Relaxed structures: Im-3m W(110) on I41/amd YPO4(110)

8 cells of W(110) on 2 of YPO4(110), with [1-1-1] along [1-1-1]; the film is strained by +4.8% and −1.2% in the plane and −1.2% along its normal. The learned potential PET-MAD placed the film on the substrate, for up to three pairs of terminations. DFT then relaxed up to 6 Å on each side of the interface, with the rest of the substrate held and the rest of the film rigid, and the same atoms of each slab alone.

The interface (O64P16W48Y16), relaxed in r2SCAN+rVV10:
144
Lattice="5.7099 0 0 0.641 10.2332 0 0 0 44.8" pbc="T T F"
O 4.395 3.855 6.543
O 1.86 8.972 6.543
O 4.504 1.251 6.554
O 1.969 6.368 6.554
P 4.443 2.556 7.347
P 1.909 7.673 7.347
Y 6.027 5.115 7.551
Y 3.492 10.232 7.551
O 3.165 2.28 8.238
O 5.712 2.838 8.249
O 0.631 7.397 8.238
O 3.177 7.955 8.249
O 1.24 0.347 9.061
O 1.929 4.772 9.066
O 4.415 5.463 9.061
O 5.104 9.889 9.066
P 5.708 0.001 9.907
Y 1.588 2.558 9.877
P 3.174 5.117 9.907
Y 4.763 7.675 9.877
O 5.502 1.264 10.755
O 3.384 3.852 10.752
O 2.968 6.381 10.755
O 0.85 8.969 10.752
O 2.641 1.261 11.473
O 0.535 3.855 11.473
O 5.817 6.378 11.473
O 3.71 8.971 11.473
P 2.855 0 12.329
Y 4.443 2.558 12.329
P 0.321 5.117 12.329
Y 1.908 7.675 12.329
O 4.082 0.364 13.18
O 4.803 4.753 13.18
O 1.548 5.481 13.18
O 2.268 9.869 13.18
O 0.36 2.194 13.904
O 2.815 2.922 13.904
O 3.536 7.311 13.904
O 5.991 8.039 13.904
Y 0 0 14.755
P 1.588 2.558 14.755
Y 3.175 5.117 14.755
P 4.763 7.675 14.755
O 1.806 1.297 15.606
O 1.369 3.82 15.606
O 4.982 6.413 15.606
O 4.545 8.936 15.606
O 4.661 1.297 16.33
O 4.224 3.82 16.33
O 2.127 6.413 16.33
O 1.69 8.936 16.33
Y 2.855 0 17.181
P 4.443 2.558 17.181
Y 0.321 5.117 17.181
P 1.908 7.675 17.181
O 3.215 2.194 18.032
O 5.67 2.922 18.032
O 0.681 7.311 18.032
O 3.136 8.039 18.032
O 1.228 0.364 18.756
O 1.948 4.753 18.756
O 4.403 5.481 18.756
O 5.123 9.869 18.756
P 0 0 19.607
Y 1.588 2.558 19.607
P 3.175 5.117 19.607
Y 4.763 7.675 19.607
O 5.49 1.265 20.457
O 3.396 3.853 20.459
O 2.955 6.38 20.459
O 0.861 8.968 20.457
O 2.623 1.261 21.206
O 0.547 3.855 21.197
O 5.803 6.379 21.197
O 3.726 8.972 21.206
Y 4.439 2.551 22.03
P 0.32 5.117 22.05
Y 1.911 7.683 22.031
P 2.854 0 22.067
O 4.087 0.383 22.91
O 4.814 4.734 22.913
O 1.536 5.5 22.912
O 2.263 9.851 22.91
O 0.32 2.204 23.644
O 2.771 2.999 23.563
O 3.578 7.234 23.564
O 6.028 8.031 23.647
P 1.586 2.555 24.434
P 4.761 7.681 24.436
Y 3.175 5.117 24.453
Y 5.709 0.001 24.563
O 1.908 1.265 25.197
O 4.437 8.973 25.195
O 1.386 3.767 25.405
O 4.959 6.471 25.409
W 1.849 1.198 27.337
W 5.583 3.762 27.318
W 2.755 3.859 27.345
W 3.578 6.382 27.345
W 0.754 6.478 27.316
W 4.486 9.041 27.337
W 4.698 1.307 27.457
W 1.638 8.933 27.457
W 5.702 0.004 29.539
W 0.859 2.572 29.506
W 3.704 2.568 29.523
W 1.739 5.121 29.486
W 4.596 5.12 29.485
W 2.631 7.673 29.524
W 5.475 7.668 29.505
W 2.847 0.004 29.56
W 1.853 1.284 31.731
W 4.712 1.288 31.734
W 2.727 3.845 31.719
W 5.584 3.842 31.712
W 0.751 6.399 31.712
W 3.607 6.396 31.719
W 1.622 8.953 31.734
W 4.481 8.956 31.731
W 2.847 0.004 33.932
W 5.702 0.004 33.932
W 0.866 2.562 33.932
W 3.721 2.562 33.932
W 1.74 5.12 33.932
W 4.595 5.12 33.932
W 2.614 7.679 33.932
W 5.469 7.679 33.932
W 1.858 1.282 36.137
W 4.713 1.282 36.137
W 2.732 3.84 36.137
W 5.587 3.84 36.137
W 0.751 6.398 36.137
W 3.606 6.398 36.137
W 1.625 8.956 36.137
W 4.48 8.956 36.137
W 2.849 0.001 38.251
W 5.704 0.001 38.251
W 0.868 2.559 38.251
W 3.723 2.559 38.251
W 1.742 5.117 38.251
W 4.597 5.117 38.251
W 2.616 7.675 38.251
W 5.471 7.675 38.251

The strained slab of Im-3m W(110) alone (W48), relaxed in r2SCAN+rVV10:
48
Lattice="5.7099 0 0 0.641 10.2332 0 0 0 24" pbc="T T F"
W 1.848 1.283 6.576
W 4.705 1.284 6.576
W 2.725 3.842 6.576
W 5.577 3.841 6.576
W 0.742 6.4 6.577
W 3.597 6.4 6.576
W 1.617 8.959 6.576
W 4.47 8.959 6.576
W 2.839 0.007 8.693
W 5.694 0.008 8.693
W 0.857 2.566 8.693
W 3.712 2.566 8.693
W 1.732 5.124 8.693
W 4.586 5.125 8.694
W 2.605 7.683 8.693
W 5.46 7.682 8.693
W 1.847 1.288 10.9
W 4.702 1.288 10.9
W 2.72 3.846 10.9
W 5.575 3.846 10.9
W 0.74 6.404 10.9
W 3.594 6.404 10.9
W 1.613 8.962 10.9
W 4.469 8.963 10.9
W 2.836 0.008 13.105
W 5.691 0.008 13.105
W 0.855 2.567 13.105
W 3.71 2.567 13.105
W 1.729 5.125 13.105
W 4.584 5.125 13.105
W 2.603 7.683 13.105
W 5.458 7.683 13.105
W 1.847 1.286 15.309
W 4.702 1.286 15.309
W 2.721 3.844 15.309
W 5.576 3.844 15.309
W 0.74 6.403 15.309
W 3.595 6.403 15.309
W 1.614 8.961 15.309
W 4.469 8.961 15.309
W 2.838 0.005 17.424
W 5.693 0.005 17.424
W 0.857 2.563 17.424
W 3.712 2.563 17.424
W 1.731 5.122 17.424
W 4.586 5.122 17.424
W 2.605 7.68 17.424
W 5.46 7.68 17.424
